Relaxed structures from a DFT study of EtOH adsorbed on aminated monoclinic HfO2(001), with 3.8 bridging NH2 and 3.8 bridging OH per nm²

They can include metastable forms and reference structures, such as a clean host or a free molecule. Learned potentials proposed many of the starting structures, and made any amorphous part.

A slab (C2H30Hf32N8O65), relaxed in r2SCAN+rVV10 with the first 40 atoms held:
137
Lattice="10.179 0 0 0 10.3684 0 0 0 33" pbc="T T F"
H 4.284 1.05 5.001
H 9.373 1.047 5
H 4.287 6.232 5
H 9.374 6.232 5.001
H 3.098 2.048 5.49
H 8.188 2.046 5.488
H 3.101 7.231 5.486
H 8.187 7.23 5.488
N 3.767 1.36 5.815
N 8.857 1.359 5.814
N 3.769 6.543 5.813
N 8.856 6.543 5.814
O 4.429 3.962 6.258
O 9.518 3.962 6.258
O 4.428 9.146 6.258
O 9.518 9.146 6.258
H 0.518 0.019 6.366
H 5.608 0.019 6.365
H 0.519 5.203 6.365
H 5.607 5.203 6.369
O 1.145 0.739 6.639
O 6.234 0.739 6.64
O 1.146 5.925 6.638
O 6.234 5.923 6.642
Hf 2.993 4.974 7.156
Hf 8.082 4.974 7.157
Hf 2.992 10.159 7.157
Hf 8.082 10.158 7.157
Hf 5.071 2.413 7.383
Hf 10.161 2.412 7.382
Hf 5.071 7.597 7.383
Hf 10.16 7.596 7.383
O 1.775 3.385 7.637
O 6.864 3.384 7.637
O 1.775 8.568 7.637
O 6.864 8.569 7.637
O 3.574 1.24 8.471
O 8.664 1.239 8.471
O 3.574 6.424 8.47
O 8.663 6.423 8.471
O 4.037 3.897 8.772
O 9.129 3.896 8.771
O 4.036 9.081 8.778
O 9.131 9.082 8.775
O 0.784 1.687 9.329
O 5.87 1.694 9.329
O 0.783 6.873 9.326
O 5.87 6.879 9.328
Hf 2.465 2.777 9.657
Hf 7.555 2.774 9.653
Hf 2.46 7.964 9.661
Hf 7.554 7.96 9.654
Hf 4.698 0.223 10.109
Hf 9.796 0.219 10.116
Hf 4.694 5.409 10.107
Hf 9.787 5.406 10.106
O 1.316 4.295 10.37
O 6.411 4.306 10.354
O 1.324 9.483 10.384
O 6.417 9.493 10.355
O 3.123 6.522 11.049
O 8.22 6.517 11.041
O 3.126 1.333 11.056
O 8.221 1.331 11.052
O 3.62 3.842 11.324
O 8.711 3.836 11.323
O 3.627 9.03 11.345
O 8.72 9.022 11.331
O 0.344 0.867 12.028
O 5.433 0.864 12.004
O 5.421 6.049 12.007
O 0.342 6.054 12.008
Hf 7.143 4.955 12.25
Hf 2.057 4.948 12.267
Hf 2.073 10.139 12.298
Hf 7.143 10.125 12.262
Hf 4.281 2.39 12.715
Hf 9.367 2.396 12.716
Hf 4.282 7.589 12.726
Hf 9.393 7.588 12.717
O 0.872 3.473 13.039
O 5.978 3.473 13.013
O 0.91 8.647 13.039
O 6.012 8.605 12.987
O 2.704 1.288 13.64
O 7.782 1.273 13.621
O 2.702 6.462 13.614
O 7.818 6.455 13.6
O 3.176 3.938 13.89
O 8.269 3.942 13.884
O 3.207 9.142 13.947
O 8.287 9.127 13.901
O 4.971 1.815 14.686
O 4.979 6.961 14.728
O 10.061 6.995 14.749
O 10.001 1.831 14.767
Hf 6.759 2.768 14.944
Hf 6.782 7.896 14.948
Hf 1.65 2.755 14.981
Hf 1.688 7.954 14.991
Hf 8.812 0.208 15.237
Hf 3.745 5.385 15.218
Hf 8.855 5.386 15.215
Hf 3.752 0.267 15.329
O 5.613 9.55 15.576
O 5.614 4.436 15.686
O 0.529 4.457 15.715
O 0.488 9.631 15.681
H 6.239 10.254 15.87
H 1.113 0.001 15.953
H 1.157 5.177 15.996
H 6.24 5.154 15.975
O 2.19 1.206 16.141
O 2.328 6.409 16.143
O 7.417 6.378 16.134
O 7.312 1.197 16.157
N 2.992 3.791 16.539
N 8.079 3.789 16.531
N 2.955 9.008 16.598
N 8.055 8.987 16.556
H 3.669 3.096 16.839
H 8.755 3.102 16.843
H 3.605 8.298 16.916
H 8.73 8.299 16.869
H 5.774 1.193 17.123
O 4.794 1.171 17.256
H 2.473 4.075 17.362
H 7.567 4.091 17.352
H 7.507 9.245 17.368
H 2.403 9.281 17.403
C 4.481 0.837 18.615
H 3.396 0.922 18.686
H 4.758 10.162 18.806
H 4.885 2.812 19.367
H 6.266 1.707 19.453
C 5.182 1.781 19.565
H 4.931 1.537 20.599

A slab (C2H30Hf32N8O65), relaxed in r2SCAN+rVV10 with the first 40 atoms held:
137
Lattice="10.179 0 0 0 10.3684 0 0 0 33" pbc="T T F"
H 4.284 1.05 5.001
H 9.373 1.047 5
H 4.287 6.232 5
H 9.374 6.232 5.001
H 3.098 2.048 5.49
H 8.188 2.046 5.488
H 3.101 7.231 5.486
H 8.187 7.23 5.488
N 3.767 1.36 5.815
N 8.857 1.359 5.814
N 3.769 6.543 5.813
N 8.856 6.543 5.814
O 4.429 3.962 6.258
O 9.518 3.962 6.258
O 4.428 9.146 6.258
O 9.518 9.146 6.258
H 0.518 0.019 6.366
H 5.608 0.019 6.365
H 0.519 5.203 6.365
H 5.607 5.203 6.369
O 1.145 0.739 6.639
O 6.234 0.739 6.64
O 1.146 5.925 6.638
O 6.234 5.923 6.642
Hf 2.993 4.974 7.156
Hf 8.082 4.974 7.157
Hf 2.992 10.159 7.157
Hf 8.082 10.158 7.157
Hf 5.071 2.413 7.383
Hf 10.161 2.412 7.382
Hf 5.071 7.597 7.383
Hf 10.16 7.596 7.383
O 1.775 3.385 7.637
O 6.864 3.384 7.637
O 1.775 8.568 7.637
O 6.864 8.569 7.637
O 3.574 1.24 8.471
O 8.664 1.239 8.471
O 3.574 6.424 8.47
O 8.663 6.423 8.471
O 4.037 3.897 8.772
O 9.129 3.896 8.771
O 4.036 9.081 8.778
O 9.131 9.082 8.775
O 0.784 1.688 9.329
O 5.869 1.694 9.329
O 0.782 6.874 9.326
O 5.87 6.879 9.328
Hf 2.465 2.777 9.657
Hf 7.555 2.774 9.653
Hf 2.46 7.964 9.661
Hf 7.554 7.961 9.654
Hf 4.698 0.223 10.109
Hf 9.796 0.219 10.116
Hf 4.694 5.41 10.107
Hf 9.787 5.406 10.106
O 1.316 4.295 10.369
O 6.411 4.306 10.354
O 1.324 9.483 10.384
O 6.417 9.493 10.355
O 3.123 6.522 11.049
O 8.219 6.518 11.041
O 3.125 1.333 11.056
O 8.221 1.331 11.052
O 3.619 3.842 11.323
O 8.711 3.836 11.323
O 3.627 9.031 11.345
O 8.719 9.023 11.33
O 0.344 0.867 12.028
O 5.433 0.864 12.004
O 5.421 6.049 12.007
O 0.341 6.054 12.008
Hf 7.143 4.955 12.249
Hf 2.056 4.948 12.267
Hf 2.073 10.14 12.298
Hf 7.142 10.125 12.262
Hf 4.28 2.391 12.715
Hf 9.367 2.396 12.716
Hf 4.282 7.59 12.726
Hf 9.392 7.589 12.716
O 0.873 3.472 13.038
O 5.978 3.473 13.013
O 0.911 8.647 13.037
O 6.011 8.606 12.987
O 2.704 1.288 13.641
O 7.781 1.273 13.621
O 2.702 6.463 13.614
O 7.817 6.456 13.599
O 3.176 3.939 13.889
O 8.269 3.942 13.884
O 3.207 9.144 13.948
O 8.287 9.128 13.9
O 4.97 1.815 14.687
O 4.978 6.963 14.729
O 10.06 6.996 14.748
O 10.001 1.83 14.767
Hf 6.759 2.768 14.945
Hf 6.781 7.898 14.947
Hf 1.651 2.754 14.981
Hf 1.686 7.955 14.988
Hf 8.811 0.209 15.238
Hf 3.744 5.385 15.217
Hf 8.854 5.387 15.214
Hf 3.754 0.268 15.331
O 5.614 9.552 15.578
O 5.613 4.437 15.685
O 0.528 4.458 15.713
O 0.487 9.631 15.68
H 6.237 10.254 15.885
H 1.112 0.001 15.952
H 1.156 5.177 15.995
H 6.239 5.155 15.973
O 2.191 1.205 16.142
O 2.327 6.411 16.142
O 7.415 6.379 16.133
O 7.315 1.201 16.159
N 2.99 3.792 16.537
N 8.079 3.792 16.531
N 2.954 9.006 16.597
N 8.055 8.986 16.554
H 3.667 3.097 16.838
H 8.754 3.104 16.843
H 3.594 8.283 16.904
H 8.731 8.299 16.865
H 5.772 1.222 17.146
O 4.793 1.184 17.27
H 2.472 4.075 17.361
H 7.568 4.098 17.351
H 7.503 9.237 17.366
H 2.396 9.264 17.403
H 3.392 0.702 18.638
C 4.464 0.9 18.637
H 5.097 9.213 18.559
H 4.643 1.803 19.231
C 5.259 10.1 19.174
H 6.328 10.331 19.178
H 4.962 9.875 20.2

A slab (C2H30Hf32N8O65), relaxed in r2SCAN+rVV10 with the first 40 atoms held:
137
Lattice="10.179 0 0 0 10.3684 0 0 0 33" pbc="T T F"
H 4.284 1.05 5.001
H 9.373 1.047 5
H 4.287 6.232 5
H 9.374 6.232 5.001
H 3.098 2.048 5.49
H 8.188 2.046 5.488
H 3.101 7.231 5.486
H 8.187 7.23 5.488
N 3.767 1.36 5.815
N 8.857 1.359 5.814
N 3.769 6.543 5.813
N 8.856 6.543 5.814
O 4.429 3.962 6.258
O 9.518 3.962 6.258
O 4.428 9.146 6.258
O 9.518 9.146 6.258
H 0.518 0.019 6.366
H 5.608 0.019 6.365
H 0.519 5.203 6.365
H 5.607 5.203 6.369
O 1.145 0.739 6.639
O 6.234 0.739 6.64
O 1.146 5.925 6.638
O 6.234 5.923 6.642
Hf 2.993 4.974 7.156
Hf 8.082 4.974 7.157
Hf 2.992 10.159 7.157
Hf 8.082 10.158 7.157
Hf 5.071 2.413 7.383
Hf 10.161 2.412 7.382
Hf 5.071 7.597 7.383
Hf 10.16 7.596 7.383
O 1.775 3.385 7.637
O 6.864 3.384 7.637
O 1.775 8.568 7.637
O 6.864 8.569 7.637
O 3.574 1.24 8.471
O 8.664 1.239 8.471
O 3.574 6.424 8.47
O 8.663 6.423 8.471
O 4.037 3.897 8.772
O 9.129 3.896 8.771
O 4.036 9.081 8.778
O 9.131 9.082 8.775
O 0.784 1.687 9.329
O 5.87 1.694 9.328
O 0.783 6.873 9.326
O 5.87 6.879 9.328
Hf 2.465 2.777 9.657
Hf 7.555 2.774 9.653
Hf 2.46 7.964 9.661
Hf 7.554 7.961 9.654
Hf 4.698 0.223 10.108
Hf 9.795 0.219 10.116
Hf 4.694 5.41 10.107
Hf 9.787 5.406 10.106
O 1.315 4.295 10.37
O 6.411 4.306 10.354
O 1.324 9.483 10.384
O 6.417 9.493 10.355
O 3.123 6.522 11.049
O 8.219 6.518 11.041
O 3.125 1.333 11.056
O 8.221 1.331 11.052
O 3.619 3.842 11.323
O 8.711 3.836 11.323
O 3.627 9.031 11.345
O 8.72 9.023 11.331
O 0.344 0.867 12.028
O 5.433 0.864 12.004
O 5.421 6.049 12.007
O 0.342 6.055 12.008
Hf 7.143 4.956 12.25
Hf 2.057 4.948 12.267
Hf 2.072 10.139 12.298
Hf 7.142 10.125 12.262
Hf 4.281 2.391 12.714
Hf 9.366 2.396 12.716
Hf 4.282 7.59 12.726
Hf 9.393 7.589 12.717
O 0.872 3.474 13.039
O 5.978 3.474 13.013
O 0.91 8.648 13.04
O 6.012 8.606 12.987
O 2.703 1.288 13.64
O 7.782 1.273 13.621
O 2.702 6.463 13.614
O 7.817 6.456 13.6
O 3.176 3.939 13.89
O 8.268 3.942 13.885
O 3.207 9.143 13.947
O 8.287 9.127 13.901
O 4.971 1.815 14.684
O 4.979 6.962 14.728
O 10.061 6.996 14.749
O 10.001 1.831 14.767
Hf 6.758 2.768 14.945
Hf 6.781 7.898 14.948
Hf 1.65 2.756 14.98
Hf 1.687 7.955 14.992
Hf 8.812 0.208 15.237
Hf 3.745 5.386 15.217
Hf 8.854 5.386 15.215
Hf 3.752 0.268 15.329
O 5.614 9.552 15.575
O 5.613 4.436 15.687
O 0.528 4.458 15.716
O 0.488 9.632 15.682
H 6.239 10.256 15.871
H 1.113 0.002 15.953
H 1.156 5.177 15.996
H 6.239 5.154 15.975
O 2.19 1.207 16.141
O 2.328 6.41 16.143
O 7.416 6.379 16.134
O 7.313 1.198 16.157
N 2.992 3.792 16.538
N 8.078 3.79 16.532
N 2.956 9.01 16.599
N 8.054 8.988 16.556
H 3.671 3.097 16.834
H 8.754 3.102 16.844
H 3.606 8.3 16.917
H 8.73 8.3 16.868
H 5.77 1.193 17.137
O 4.789 1.175 17.253
H 2.474 4.073 17.363
H 7.566 4.093 17.352
H 7.507 9.245 17.368
H 2.404 9.282 17.404
C 4.441 0.903 18.617
H 3.353 0.985 18.652
H 4.718 10.241 18.866
H 4.812 2.916 19.282
H 6.196 1.827 19.463
C 5.108 1.898 19.539
H 4.828 1.704 20.576

A slab (C2H30Hf32N8O65), relaxed in r2SCAN+rVV10 with the first 40 atoms held:
137
Lattice="10.179 0 0 0 10.3684 0 0 0 33" pbc="T T F"
H 4.284 1.05 5.001
H 9.373 1.047 5
H 4.287 6.232 5
H 9.374 6.232 5.001
H 3.098 2.048 5.49
H 8.188 2.046 5.488
H 3.101 7.231 5.486
H 8.187 7.23 5.488
N 3.767 1.36 5.815
N 8.857 1.359 5.814
N 3.769 6.543 5.813
N 8.856 6.543 5.814
O 4.429 3.962 6.258
O 9.518 3.962 6.258
O 4.428 9.146 6.258
O 9.518 9.146 6.258
H 0.518 0.019 6.366
H 5.608 0.019 6.365
H 0.519 5.203 6.365
H 5.607 5.203 6.369
O 1.145 0.739 6.639
O 6.234 0.739 6.64
O 1.146 5.925 6.638
O 6.234 5.923 6.642
Hf 2.993 4.974 7.156
Hf 8.082 4.974 7.157
Hf 2.992 10.159 7.157
Hf 8.082 10.158 7.157
Hf 5.071 2.413 7.383
Hf 10.161 2.412 7.382
Hf 5.071 7.597 7.383
Hf 10.16 7.596 7.383
O 1.775 3.385 7.637
O 6.864 3.384 7.637
O 1.775 8.568 7.637
O 6.864 8.569 7.637
O 3.574 1.24 8.471
O 8.664 1.239 8.471
O 3.574 6.424 8.47
O 8.663 6.423 8.471
O 4.038 3.897 8.774
O 9.128 3.897 8.774
O 4.039 9.082 8.775
O 9.127 9.081 8.775
O 0.782 1.69 9.328
O 5.872 1.689 9.329
O 0.782 6.874 9.328
O 5.871 6.874 9.328
Hf 2.464 2.776 9.657
Hf 7.553 2.775 9.656
Hf 2.464 7.96 9.656
Hf 7.553 7.96 9.658
Hf 4.698 0.222 10.112
Hf 9.787 0.223 10.11
Hf 4.698 5.407 10.109
Hf 9.787 5.407 10.11
O 1.32 4.3 10.368
O 6.409 4.298 10.369
O 1.322 9.486 10.366
O 6.41 9.484 10.372
O 3.127 1.333 11.049
O 8.217 1.333 11.048
O 3.127 6.516 11.046
O 8.217 6.518 11.046
O 3.624 3.839 11.33
O 8.713 3.838 11.33
O 3.625 9.022 11.331
O 8.714 9.025 11.333
O 0.339 0.868 12.015
O 5.429 0.869 12.018
O 0.337 6.05 12.015
O 5.43 6.054 12.012
Hf 7.146 4.949 12.268
Hf 2.057 4.951 12.266
Hf 2.056 10.133 12.268
Hf 7.148 10.134 12.273
Hf 4.285 2.401 12.723
Hf 9.374 2.4 12.72
Hf 4.291 7.585 12.721
Hf 9.377 7.587 12.722
O 0.893 3.463 13.03
O 5.977 3.47 13.036
O 0.901 8.642 13.022
O 5.985 8.65 13.034
O 2.703 1.276 13.619
O 7.799 1.28 13.614
O 2.712 6.461 13.61
O 7.797 6.463 13.611
O 3.185 3.942 13.898
O 8.275 3.94 13.898
O 3.192 9.123 13.9
O 8.28 9.128 13.909
O 10.052 7.002 14.749
O 4.952 1.821 14.754
O 10.05 1.82 14.754
O 4.964 6.999 14.753
Hf 1.674 2.768 14.975
Hf 6.763 2.761 14.988
Hf 1.681 7.936 14.98
Hf 6.77 7.941 14.988
Hf 3.758 0.205 15.224
Hf 8.834 0.221 15.242
Hf 3.749 5.397 15.231
Hf 8.84 5.398 15.223
O 0.531 4.459 15.668
O 5.611 4.451 15.702
O 0.524 9.623 15.662
O 5.611 9.635 15.685
H 1.147 5.17 15.989
H 6.234 5.168 15.997
H 1.142 10.337 15.963
H 6.232 10.36 15.975
O 2.312 1.217 16.146
O 7.363 1.215 16.129
O 2.317 6.411 16.139
O 7.407 6.41 16.138
N 2.977 3.813 16.55
N 8.08 3.819 16.551
N 2.982 9.007 16.559
N 8.068 9.009 16.567
H 3.668 3.138 16.857
H 8.768 3.146 16.87
H 3.645 8.31 16.878
H 8.731 8.316 16.892
H 9.604 1.233 17.434
H 2.446 4.075 17.373
H 7.567 4.119 17.372
H 2.458 9.298 17.377
H 7.541 9.311 17.379
H 1.667 1.666 17.736
C 10.106 1.147 18.421
O 1.074 1.964 18.456
H 0.181 0.084 18.55
H 8.877 2.647 19.339
H 8.215 1.008 19.436
C 9.132 1.596 19.483
H 9.575 1.483 20.473
